Relaxed surfaces of Pt2Ge3 (Pnma)

Miller indices refer to the conventional cell with roughly a = 16.4 Å, b = 3.5 Å, c = 6.2 Å. A slab's termination, or an adsorbate's site, needn't be the most stable one. Unless it was free, the lattice is the bulk crystal's, which may come from another functional.

A (410) slab (48 Ge and 32 Pt atoms), relaxed in r2SCAN:
80
Lattice="6.2123 0 0 0 21.4486 0 0 0 23.7463" pbc="T T F"
Ge 2.646 5.715 7.486
Ge 0.461 16.439 7.486
Ge 0.377 1.41 7.749
Pt 1.825 3.451 7.664
Ge 5.722 4.252 7.74
Ge 4.068 8.856 7.699
Ge 2.729 12.134 7.749
Pt 1.281 14.175 7.664
Ge 3.596 14.976 7.74
Ge 5.251 19.581 7.699
Pt 4.893 6.596 7.892
Pt 4.425 17.321 7.892
Ge 0.993 7.483 8.222
Pt 1.89 9.816 8.24
Ge 2.113 18.208 8.222
Pt 1.216 20.541 8.24
Ge 5.725 10.674 8.497
Ge 3.593 21.399 8.497
Pt 4.402 2.279 8.638
Pt 4.917 13.003 8.638
Ge 2.631 3.879 9.916
Ge 0.475 14.603 9.916
Pt 1.889 1.508 9.956
Pt 1.217 12.232 9.956
Ge 4.137 7.002 10.198
Ge 5.181 17.726 10.198
Pt 4.974 4.694 10.271
Pt 4.344 15.418 10.271
Pt 1.819 7.795 10.634
Ge 2.61 10.186 10.555
Pt 1.287 18.519 10.634
Ge 0.496 20.91 10.555
Ge 5.862 2.362 10.702
Ge 3.456 13.087 10.702
Pt 4.374 0.218 10.928
Pt 4.944 10.942 10.928
Ge 1.037 5.456 11.058
Ge 2.069 16.181 11.058
Ge 5.689 8.576 11.345
Ge 3.63 19.3 11.345
Ge 2.582 1.38 12.401
Ge 0.524 12.104 12.401
Ge 4.143 4.5 12.688
Ge 5.175 15.224 12.688
Pt 1.268 9.738 12.819
Pt 1.838 20.463 12.819
Ge 2.756 7.594 13.044
Ge 0.35 18.318 13.044
Pt 4.925 2.162 13.112
Pt 4.393 12.886 13.112
Ge 3.602 10.494 13.191
Ge 5.716 21.219 13.191
Ge 1.031 2.954 13.548
Pt 1.868 5.262 13.475
Ge 2.075 13.679 13.548
Pt 1.238 15.987 13.475
Ge 5.737 6.078 13.83
Pt 4.995 8.448 13.79
Ge 3.581 16.802 13.83
Pt 4.323 19.173 13.79
Pt 1.296 7.677 15.109
Pt 1.81 18.402 15.109
Ge 0.487 10.006 15.249
Ge 2.619 20.73 15.249
Pt 4.996 0.14 15.506
Ge 4.1 2.473 15.524
Pt 4.323 10.864 15.506
Ge 5.219 13.197 15.524
Pt 1.787 3.36 15.854
Pt 1.319 14.084 15.854
Ge 0.962 1.1 16.047
Ge 2.616 5.704 16.007
Ge 3.483 8.546 15.998
Ge 2.144 11.824 16.047
Ge 0.49 16.429 16.007
Ge 5.836 19.27 15.998
Pt 4.931 6.506 16.082
Pt 4.387 17.23 16.082
Ge 5.752 4.242 16.26
Ge 3.567 14.966 16.26

A (001) slab (48 Ge and 32 Pt atoms), relaxed in r2SCAN:
80
Lattice="6.9031 0 0 0 16.4145 0 0 0 25.8727" pbc="T T F"
Ge 4.285 14.735 7.292
Ge 0.856 9.63 7.386
Ge 4.352 10.184 7.45
Ge 0.873 15.636 7.449
Ge 4.337 4.148 7.976
Ge 0.863 3.625 8.083
Pt 2.863 8.41 8.097
Pt 5.786 8.366 8.104
Pt 2.289 13.593 8.223
Pt 6.36 13.653 8.197
Pt 5.698 0.047 8.5
Pt 2.363 5.405 8.613
Pt 6.295 5.455 8.608
Pt 2.827 0.037 8.664
Ge 0.83 11.723 8.693
Ge 4.362 12.266 8.803
Ge 0.776 1.458 9.14
Ge 4.304 1.936 9.105
Ge 0.913 7.319 9.248
Ge 4.296 6.812 9.417
Ge 2.664 9.639 10.271
Ge 6.025 9.189 10.41
Ge 6.142 14.78 10.412
Ge 2.612 14.44 10.47
Ge 2.571 4.221 10.811
Ge 6.115 4.555 10.866
Pt 0.7 10.982 11.128
Pt 4.515 11.091 11.127
Pt 4.218 16.199 11.134
Pt 1.129 16.261 11.143
Pt 0.701 2.735 11.535
Pt 4.51 2.819 11.51
Pt 1.12 8.081 11.622
Pt 4.194 7.976 11.665
Ge 6.132 12.783 11.931
Ge 2.563 12.469 11.978
Ge 2.561 6.205 12.318
Ge 6.033 0.989 12.404
Ge 6.148 6.537 12.379
Ge 2.67 1.385 12.47
Ge 4.315 15.015 13.322
Ge 0.917 15.404 13.441
Ge 0.869 9.868 13.469
Ge 4.318 10.158 13.459
Ge 4.37 3.937 13.846
Ge 0.864 3.599 13.883
Pt 2.776 8.322 14.131
Pt 5.862 8.374 14.206
Pt 2.428 13.606 14.3
Pt 6.211 13.628 14.301
Pt 5.913 0.12 14.689
Pt 2.828 0.192 14.671
Pt 2.422 5.352 14.666
Pt 6.249 5.359 14.722
Ge 0.874 11.854 14.969
Ge 4.313 12.147 14.977
Ge 4.396 1.955 15.348
Ge 0.896 1.603 15.406
Ge 0.872 7.203 15.416
Ge 4.324 6.744 15.542
Ge 5.998 9.6 16.429
Ge 2.611 9.075 16.523
Ge 6.003 14.442 16.734
Ge 2.488 14.974 16.66
Ge 6.074 4.131 17.012
Ge 2.53 4.681 17.137
Pt 1.094 10.94 17.217
Pt 4.06 10.983 17.185
Pt 4.541 16.36 17.175
Pt 0.498 16.338 17.324
Pt 1.162 2.74 17.615
Pt 3.997 2.806 17.586
Ge 2.568 12.787 17.649
Pt 0.594 8.04 17.711
Pt 4.55 7.982 17.702
Ge 6.033 12.232 17.881
Ge 6.058 6.219 18.344
Ge 2.58 0.768 18.374
Ge 5.991 1.664 18.528
Ge 2.554 6.771 18.459

A (301) slab (36 Ge and 24 Pt atoms), relaxed in r2SCAN:
60
Lattice="3.4515 0 0 0 24.8348 0 0 0 27.7274" pbc="T T F"
Ge 2.589 18.817 7.699
Ge 0.863 14.852 8.017
Ge 0.863 22.949 8.529
Ge 0.863 11.444 8.629
Ge 0.863 2.874 8.693
Pt 0.863 17.278 8.83
Pt 2.589 13.24 8.921
Pt 2.589 21.156 8.937
Pt 0.863 0.421 9.286
Ge 0.863 19.586 9.788
Ge 2.589 8.351 10.046
Pt 2.589 2.493 10.492
Pt 2.589 10.738 10.485
Ge 2.589 16.738 10.625
Pt 0.863 6.762 10.656
Pt 0.863 14.84 10.651
Ge 2.589 24.766 10.919
Ge 2.589 4.923 11.096
Ge 2.589 22.279 11.2
Ge 2.589 13.136 11.419
Ge 0.863 19.442 12.211
Ge 0.863 10.328 12.275
Ge 0.863 2.823 12.459
Ge 0.863 7.866 12.894
Ge 0.863 15.794 12.941
Pt 2.589 17.769 12.909
Pt 0.863 21.842 12.976
Pt 0.863 5.209 13.128
Pt 2.589 1.061 13.193
Ge 0.863 24.22 13.789
Ge 2.589 13.076 13.938
Pt 0.863 11.399 14.534
Pt 2.589 7.252 14.6
Ge 2.589 4.594 14.833
Pt 2.589 15.453 14.751
Pt 0.863 19.527 14.819
Ge 2.589 21.502 14.787
Ge 2.589 9.637 15.268
Ge 2.589 2.132 15.453
Ge 2.589 17.854 15.517
Ge 0.863 24.159 16.309
Ge 0.863 15.016 16.528
Ge 0.863 7.537 16.632
Ge 0.863 12.529 16.808
Pt 2.589 5.698 17.071
Ge 0.863 20.558 17.103
Pt 2.589 22.455 17.076
Pt 0.863 1.722 17.243
Pt 0.863 9.967 17.235
Ge 0.863 4.11 17.682
Ge 2.589 17.709 17.939
Pt 2.589 12.04 18.441
Pt 0.863 16.139 18.79
Pt 0.863 24.056 18.806
Pt 2.589 20.017 18.898
Ge 2.589 9.586 19.034
Ge 2.589 1.017 19.099
Ge 2.589 14.346 19.198
Ge 2.589 22.443 19.71
Ge 0.863 18.478 20.028

A (310) slab (48 Ge and 32 Pt atoms), relaxed in r2SCAN:
80
Lattice="6.2123 0 0 0 19.4076 0 0 0 25.6757" pbc="T T F"
Ge 0.237 4.308 7.096
Ge 5.289 1.151 7.423
Ge 0.484 17.457 7.672
Pt 1.237 2.171 7.917
Pt 4.354 5.283 7.883
Pt 4.454 18.364 7.955
Ge 3.629 2.974 8.144
Ge 3.607 16.06 8.133
Pt 1.292 15.258 8.171
Ge 2.146 19.27 8.174
Ge 2.786 13.307 8.516
Ge 2.702 7.015 8.767
Ge 4.098 10.141 8.927
Pt 1.882 4.726 9.197
Pt 4.922 7.94 9.33
Pt 1.911 11.104 9.279
Pt 4.95 14.275 9.307
Ge 1.042 8.794 9.526
Ge 5.765 11.97 9.451
Ge 5.927 5.707 9.682
Ge 0.351 2.853 10.092
Ge 5.214 19.095 10.184
Ge 0.503 15.996 10.355
Pt 1.308 0.537 10.509
Pt 4.297 3.665 10.547
Pt 4.366 16.844 10.638
Pt 1.24 13.646 10.719
Ge 3.633 1.349 11.132
Ge 3.476 14.57 11.334
Ge 2.091 17.699 11.291
Ge 2.554 5.318 11.6
Ge 4.102 8.454 11.585
Ge 2.634 11.679 11.562
Pt 1.811 9.314 11.938
Pt 4.978 12.481 11.857
Pt 4.93 6.165 11.98
Pt 1.853 2.952 12.174
Ge 5.679 10.157 12.54
Ge 1.02 7.034 12.647
Ge 5.756 3.856 12.763
Ge 0.457 0.82 12.912
Ge 5.193 17.049 13.029
Ge 0.534 13.926 13.135
Pt 4.359 1.724 13.502
Pt 4.401 14.769 13.738
Pt 1.282 17.918 13.696
Pt 1.234 11.602 13.819
Ge 3.579 12.404 14.114
Ge 2.11 15.629 14.09
Ge 3.659 18.765 14.076
Ge 2.736 9.513 14.341
Ge 4.121 6.384 14.385
Ge 2.579 3.327 14.544
Pt 1.846 7.239 15.038
Pt 4.972 10.438 14.957
Pt 1.915 1.01 15.129
Pt 4.904 4.138 15.167
Ge 5.709 8.087 15.321
Ge 0.999 4.988 15.492
Ge 5.861 1.823 15.584
Ge 0.285 18.376 15.994
Ge 5.17 15.289 16.15
Ge 0.447 12.113 16.225
Pt 1.29 16.143 16.345
Pt 1.262 9.808 16.369
Pt 4.301 12.979 16.397
Pt 4.331 19.357 16.479
Ge 2.114 13.942 16.748
Ge 3.51 17.068 16.909
Ge 3.426 10.776 17.159
Ge 2.583 1.702 17.531
Ge 4.067 4.813 17.501
Ge 2.605 8.023 17.542
Pt 4.92 8.825 17.504
Pt 1.758 5.719 17.72
Pt 4.975 2.504 17.759
Pt 1.858 18.8 17.793
Ge 5.729 6.626 18.003
Ge 0.923 3.525 18.253
Ge 5.975 0.368 18.58

A (210) slab (48 Ge and 32 Pt atoms), relaxed in r2SCAN:
80
Lattice="6.2123 0 0 0 17.807 0 0 0 26.2555" pbc="T T F"
Ge 0.223 4.041 7.139
Ge 2.883 12.944 7.139
Pt 4.332 5.069 7.783
Pt 4.986 13.973 7.783
Ge 5.291 0.985 7.931
Ge 4.027 9.888 7.931
Pt 1.239 2.031 8.209
Pt 1.867 10.935 8.209
Ge 3.62 2.832 8.358
Ge 2.646 6.866 8.352
Ge 5.699 11.735 8.358
Ge 0.46 15.769 8.352
Pt 4.879 7.827 8.771
Pt 4.439 16.731 8.771
Ge 0.989 8.71 8.856
Ge 2.117 17.614 8.856
Pt 1.863 4.68 9.174
Pt 1.243 13.583 9.174
Ge 5.897 5.702 9.539
Ge 3.421 14.606 9.539
Ge 0.353 2.912 10.323
Ge 2.753 11.816 10.323
Pt 4.297 3.804 10.665
Pt 5.021 12.708 10.665
Ge 4.077 8.696 10.921
Ge 5.242 17.599 10.921
Pt 1.315 0.697 11.138
Pt 1.791 9.6 11.138
Ge 2.543 5.622 11.444
Ge 0.563 14.525 11.444
Ge 3.65 1.595 11.619
Ge 5.669 10.499 11.619
Pt 4.914 6.524 11.734
Pt 4.404 15.427 11.734
Ge 1.008 7.474 12.221
Ge 2.098 16.377 12.221
Pt 1.858 3.366 12.362
Pt 1.248 12.27 12.362
Ge 5.761 4.341 12.81
Ge 3.557 13.244 12.81
Ge 0.451 1.424 13.446
Ge 2.655 10.328 13.446
Pt 4.355 2.398 13.894
Pt 4.964 11.302 13.894
Ge 4.114 7.194 14.035
Ge 5.205 16.098 14.035
Pt 1.808 8.144 14.522
Pt 1.298 17.048 14.522
Ge 2.563 4.17 14.636
Ge 0.543 13.073 14.636
Ge 3.67 0.143 14.812
Ge 5.649 9.046 14.812
Pt 4.897 5.068 15.117
Pt 4.421 13.971 15.117
Ge 0.971 5.973 15.334
Ge 2.135 14.876 15.334
Pt 1.915 1.961 15.591
Pt 1.191 10.864 15.591
Ge 5.859 2.853 15.932
Ge 3.459 11.756 15.932
Ge 0.315 0.062 16.716
Ge 2.791 8.966 16.716
Pt 4.349 1.085 17.081
Pt 4.97 9.989 17.081
Ge 4.095 5.958 17.4
Ge 5.224 14.861 17.4
Pt 1.773 6.841 17.485
Pt 1.333 15.744 17.485
Ge 2.593 2.933 17.897
Ge 5.752 7.803 17.903
Ge 0.513 11.836 17.897
Ge 3.566 16.706 17.903
Pt 4.973 3.733 18.046
Pt 4.346 12.637 18.046
Ge 0.921 4.78 18.325
Ge 2.185 13.684 18.325
Pt 1.88 0.696 18.473
Pt 1.226 9.599 18.473
Ge 5.989 1.724 19.117
Ge 3.329 10.628 19.117

A (201) slab (72 Ge and 48 Pt atoms), relaxed in r2SCAN:
120
Lattice="6.9031 0 0 3.4515 20.5865 0 0 0 27.8575" pbc="T T F"
Ge 4.65 5.954 6.497
Ge 7.147 6.215 7.02
Ge 2.574 15.032 7.346
Ge 5.996 11.837 7.423
Ge 2.628 12.067 7.471
Pt 4.286 3.742 7.576
Pt 1.015 3.947 7.599
Ge 7.742 8.511 7.72
Ge 4.344 7.978 7.786
Ge 6.062 15.689 7.775
Pt 7.552 13.632 8.014
Pt 4.537 13.699 8.013
Ge 4.277 18.492 8.045
Ge 7.843 18.778 8.234
Ge 4.308 1.403 8.299
Ge 0.959 1.689 8.409
Pt 5.873 20.268 8.415
Pt 9.728 20.363 8.424
Pt 2.798 9.703 8.636
Pt 5.833 9.722 8.725
Pt 4.07 16.369 9.145
Pt 8.003 16.459 9.097
Ge 6.037 3.909 9.267
Ge 2.676 4.038 9.404
Pt 4.459 5.939 9.59
Pt 7.58 5.98 9.605
Ge 2.57 7.499 9.958
Pt 2.535 12.484 10.013
Pt 6.074 12.393 10.067
Ge 6.018 7.723 10.216
Ge 7.802 10.519 10.257
Pt 2.643 1.791 10.514
Pt 6.008 1.769 10.484
Ge 4.253 10.679 10.472
Ge 4.317 14.211 10.512
Ge 7.75 14.28 10.463
Ge 6.048 17.069 10.688
Ge 6.054 19.619 10.774
Ge 9.48 17.284 10.894
Ge 9.487 19.8 10.854
Ge 0.844 2.669 12.048
Ge 7.746 5.175 11.951
Ge 4.355 2.765 12.068
Ge 4.355 5.299 12.055
Pt 0.977 0.064 12.346
Ge 2.599 8.128 12.334
Pt 4.203 0.097 12.353
Ge 6.035 11.759 12.443
Ge 2.607 12.109 12.525
Ge 6.075 8.382 12.56
Pt 7.975 10.037 12.722
Pt 4.152 10.01 12.836
Ge 7.743 14.765 12.938
Ge 4.325 14.912 13.005
Pt 6.155 16.608 13.229
Pt 9.364 16.601 13.278
Ge 4.328 18.362 13.425
Pt 2.475 5.993 13.625
Pt 6.175 6.058 13.645
Ge 7.745 18.535 13.611
Ge 6.064 0.146 14.201
Pt 7.634 12.623 14.167
Pt 4.431 12.689 14.187
Ge 2.578 0.319 14.387
Pt 4.444 2.08 14.534
Pt 0.75 2.073 14.583
Ge 2.581 3.769 14.807
Ge 6.066 3.916 14.874
Pt 2.753 8.671 14.976
Pt 5.834 8.644 15.09
Ge 4.299 6.572 15.287
Ge 7.733 10.299 15.252
Ge 7.774 6.923 15.369
Ge 4.307 10.553 15.478
Pt 5.929 18.617 15.466
Pt 9.606 18.584 15.459
Ge 9.453 15.916 15.744
Ge 2.551 13.382 15.758
Ge 6.062 16.012 15.764
Ge 6.063 13.507 15.861
Ge 4.328 1.397 16.918
Ge 7.773 19.468 16.958
Ge 4.303 19.649 17.038
Ge 0.857 1.612 17.124
Ge 6.059 4.401 17.349
Ge 2.588 4.471 17.3
Ge 2.652 8.002 17.34
Pt 4.263 16.89 17.299
Pt 7.801 16.912 17.329
Ge 6.007 8.162 17.555
Ge 7.791 10.958 17.596
Pt 7.735 6.288 17.745
Pt 4.371 6.197 17.8
Ge 4.336 11.182 17.855
Pt 2.447 12.742 18.222
Pt 6.229 12.701 18.207
Ge 4.229 14.643 18.408
Ge 7.772 14.772 18.546
Pt 5.806 2.222 18.715
Pt 2.836 2.313 18.667
Pt 7.976 8.959 19.087
Pt 4.108 8.978 19.176
Ge 5.946 16.992 19.403
Pt 7.532 18.905 19.388
Pt 4.485 19 19.397
Ge 9.501 17.278 19.513
Ge 9.417 20.49 19.579
Ge 2.629 0.189 19.767
Pt 2.369 4.982 19.799
Pt 6.257 5.05 19.798
Ge 0.844 2.992 20.037
Ge 2.562 10.703 20.026
Ge 6.067 10.17 20.092
Pt 5.891 14.734 20.213
Pt 2.62 14.94 20.236
Ge 4.277 6.614 20.341
Ge 7.813 6.845 20.389
Ge 4.332 3.649 20.466
Ge 6.662 12.466 20.792
Ge 2.255 12.727 21.315
